Relaxed surfaces of In2Cr3O12 (Ia-3d)

Miller indices refer to the conventional cell with roughly a = 12.6 Å. A slab's termination, or an adsorbate's site, needn't be the most stable one. Unless it was free, the lattice is the bulk crystal's, which may come from another functional.

A (100) slab (24 Cr, 16 In and 96 O atoms), relaxed in r2SCAN with the first 76 atoms held:
136
Lattice="12.7 0 0 0 12.7 0 0 0 29.4356" pbc="T T F"
Cr 1.588 0 11.543
Cr 7.938 0 11.543
In 3.175 3.175 11.543
In 9.525 3.175 11.543
Cr 4.763 6.35 11.543
Cr 11.113 6.35 11.543
In 3.175 9.525 11.543
In 9.525 9.525 11.543
O 2.557 1.198 12.103
O 10.143 5.152 12.103
O 3.793 7.548 12.103
O 8.907 11.502 12.103
O 11.502 2.615 12.161
O 1.198 3.735 12.161
O 7.548 8.965 12.161
O 5.152 10.085 12.161
O 6.968 0.56 12.741
O 5.732 5.79 12.741
O 12.082 6.91 12.741
O 0.618 12.14 12.741
Cr 0 3.175 13.13
Cr 6.35 9.525 13.13
O 8.965 2.557 13.52
O 3.735 3.793 13.52
O 10.085 8.907 13.52
O 2.615 10.143 13.52
O 0.56 1.977 14.1
O 12.14 4.373 14.1
O 5.79 8.327 14.1
O 6.91 10.723 14.1
O 10.723 0.618 14.157
O 1.977 5.732 14.157
O 8.327 6.968 14.157
O 4.373 12.082 14.157
In 0 0 14.718
In 6.35 0 14.718
Cr 9.525 1.588 14.718
Cr 3.175 4.763 14.718
In 0 6.35 14.718
In 6.35 6.35 14.718
Cr 9.525 7.938 14.718
Cr 3.175 11.113 14.718
O 8.327 0.618 15.278
O 5.79 1.977 15.336
O 6.91 4.373 15.336
O 4.373 5.732 15.278
O 10.723 6.968 15.278
O 0.56 8.327 15.336
O 12.14 10.723 15.336
O 1.977 12.082 15.278
O 10.085 2.557 15.916
O 2.615 3.793 15.916
O 8.965 8.907 15.916
O 3.735 10.143 15.916
Cr 6.35 3.175 16.305
Cr 0 9.525 16.305
O 12.082 0.56 16.695
O 0.618 5.79 16.695
O 6.968 6.91 16.695
O 5.732 12.14 16.695
O 3.793 1.198 17.332
O 7.548 2.615 17.275
O 5.152 3.735 17.275
O 8.907 5.152 17.332
O 2.557 7.548 17.332
O 11.502 8.965 17.275
O 1.198 10.085 17.275
O 10.143 11.502 17.332
Cr 4.763 0 17.893
Cr 11.113 0 17.893
In 3.175 3.175 17.893
In 9.525 3.175 17.893
Cr 1.588 6.35 17.893
Cr 7.938 6.35 17.893
In 3.175 9.525 17.893
In 9.525 9.525 17.893
O 9.13 3.974 7.034
O 2.78 8.726 7.034
O 11.006 5.721 7.652
O 4.656 6.979 7.652
Cr 9.562 4.971 8.152
Cr 3.212 7.729 8.152
O 8.319 6.136 8.357
O 1.969 6.564 8.357
In 6.29 6.139 8.547
In 12.64 6.561 8.547
O 5.872 4.177 8.725
O 12.222 8.523 8.725
O 6.92 1.833 9.113
O 0.57 10.867 9.113
O 9.807 4.134 9.533
O 3.457 8.566 9.533
Cr 6.294 3.025 9.89
Cr 12.644 9.675 9.89
O 0.718 0.583 10.369
O 12.129 5.742 10.389
O 5.779 6.958 10.389
O 7.068 12.117 10.369
O 4.879 2.493 10.642
O 11.229 10.207 10.642
O 3.818 5.151 10.925
O 10.168 7.549 10.925
O 8.94 1.234 10.987
O 7.403 3.641 10.955
O 1.053 9.059 10.955
O 2.59 11.466 10.987
O 2.59 5.116 18.449
O 8.94 7.584 18.449
O 10.168 1.199 18.511
O 1.053 2.709 18.481
O 7.403 9.991 18.481
O 3.818 11.501 18.511
O 11.229 3.857 18.794
O 4.879 8.843 18.794
O 5.779 0.608 19.047
O 12.129 12.092 19.047
O 7.068 5.767 19.067
O 0.718 6.933 19.067
Cr 12.644 3.325 19.546
Cr 6.294 9.375 19.546
O 3.457 2.216 19.903
O 9.807 10.484 19.903
O 0.57 4.517 20.323
O 6.92 8.183 20.323
O 12.222 2.173 20.711
O 5.872 10.527 20.711
In 12.64 0.211 20.889
In 6.29 12.489 20.889
O 1.969 0.214 21.079
O 8.319 12.486 21.079
Cr 3.212 1.379 21.284
Cr 9.562 11.321 21.284
O 4.656 0.629 21.784
O 11.006 12.071 21.784
O 2.78 2.376 22.401
O 9.13 10.324 22.401

A (110) slab (24 Cr, 16 In and 96 O atoms), relaxed in r2SCAN with the first 94 atoms held:
136
Lattice="10.9985 0 0 -3.6662 10.3695 0 0 0 34.787" pbc="T T F"
O 6.607 1.638 11.492
O 6.224 8.732 11.492
O 4.841 3.668 11.619
O 7.991 6.702 11.619
O 9.89 1.541 11.66
O 2.941 8.829 11.66
Cr 6.416 3.24 11.781
Cr 6.416 7.129 11.781
O 4.391 0.097 12.493
O -1.372 4.102 12.453
O 3.205 6.268 12.453
O -2.558 10.272 12.493
Cr -0.917 2.592 12.903
Cr 2.75 7.777 12.903
O 6.871 3.605 13.313
O 5.96 6.765 13.313
O 0.658 2.666 13.354
O 1.175 7.703 13.354
Cr 4.583 0.648 14.026
Cr -2.75 9.721 14.026
O 9.154 2.061 14.147
O 3.677 8.308 14.147
O 3.655 1.99 14.187
O -1.822 8.379 14.187
O 6.157 1.002 14.315
O 6.674 9.368 14.315
O 1.372 0.497 15.108
In 1.833 2.592 15.148
In 7.332 2.592 15.148
In 0 7.777 15.148
In 5.499 7.777 15.148
O 0.461 9.873 15.108
O 2.294 4.688 15.189
O -0.461 5.682 15.189
O 8.507 4.183 15.982
O 4.324 6.186 15.982
O 0.011 3.194 16.109
O 1.822 7.175 16.109
O 5.51 3.124 16.15
O 7.321 7.246 16.15
Cr -0.917 4.537 16.271
Cr 2.75 5.833 16.271
O 3.008 2.519 16.943
O -1.175 7.851 16.943
O 7.793 1.58 16.984
O 5.038 8.79 16.984
Cr 4.583 2.592 17.394
Cr -2.75 7.777 17.394
O 5.038 1.083 17.844
O -0.725 5.087 17.803
O 2.558 5.282 17.803
O -3.205 9.286 17.844
Cr 8.249 1.944 18.516
Cr 4.583 8.425 18.516
O 4.774 3.644 18.637
O 8.057 6.725 18.637
O 9.824 1.517 18.678
O 3.008 8.852 18.678
O 8.057 3.547 18.805
O 4.774 6.823 18.805
In 0 0 19.639
In 5.499 0 19.639
O 7.321 1.133 19.598
In -1.833 5.185 19.639
In 3.666 5.185 19.639
O 5.51 9.236 19.598
O 1.822 1.133 19.679
O 0.011 9.236 19.679
O 2.558 3.547 20.472
O -0.725 6.823 20.472
O 4.324 1.517 20.6
O -0.725 3.644 20.64
O 2.558 6.725 20.64
O -2.491 8.852 20.6
Cr 2.75 1.944 20.761
Cr -0.917 8.425 20.761
O 10.537 1.083 21.433
O 2.294 9.286 21.433
O 4.774 5.087 21.474
O 8.057 5.282 21.474
Cr -0.917 2.592 21.884
Cr 2.75 7.777 21.884
O 2.294 1.58 22.294
O 8.507 2.519 22.334
O 4.324 7.851 22.334
O -0.461 8.79 22.294
Cr 4.583 4.537 23.006
Cr 8.249 5.833 23.006
O 0.011 3.124 23.127
O 1.822 7.246 23.127
O 5.51 3.194 23.168
O 7.321 7.175 23.168
O 3.008 4.183 23.295
O -1.175 6.186 23.295
O 4.32 2.239 6.971
O 0.505 6.861 7.85
O 1.382 3.356 8.04
O 6.46 2.661 8.341
Cr 4.877 2.602 8.394
O 4.243 4.122 8.869
O 0.723 1.217 9.445
Cr 0.814 2.968 9.43
Cr 0.8 7.153 9.353
O 4.418 1.362 9.519
O -0.696 3.663 9.599
O 0.927 8.799 9.572
O 2.22 6.429 9.787
O -0.478 6.579 10.302
O 1.811 3.582 10.595
In 3.538 5.002 10.556
In 5.394 0.015 10.656
O 7.348 4.088 10.713
In 9.176 5.098 10.661
O 5.469 6.327 10.752
In 7.271 10.367 10.802
In 1.814 2.651 23.985
O 5.023 5.697 24.035
In 7.418 2.611 24.126
O 7.76 4.672 24.074
In -0.049 7.872 24.131
In 5.629 7.958 24.231
O 6.392 10.06 24.192
O 6.47 0.85 24.485
O 3.844 8.726 25
O 9.146 2.028 25.188
O 1.179 9.155 25.215
O 0.926 1.505 25.342
O -1.644 8.342 25.268
Cr 10.305 0.836 25.357
Cr 2.688 9.823 25.434
O 6.694 7.587 25.918
O 8.81 5.985 26.446
Cr 8.338 7.496 26.393
O 10.128 0.171 26.747
O 2.865 10.199 26.937
O -2.504 8.142 27.816
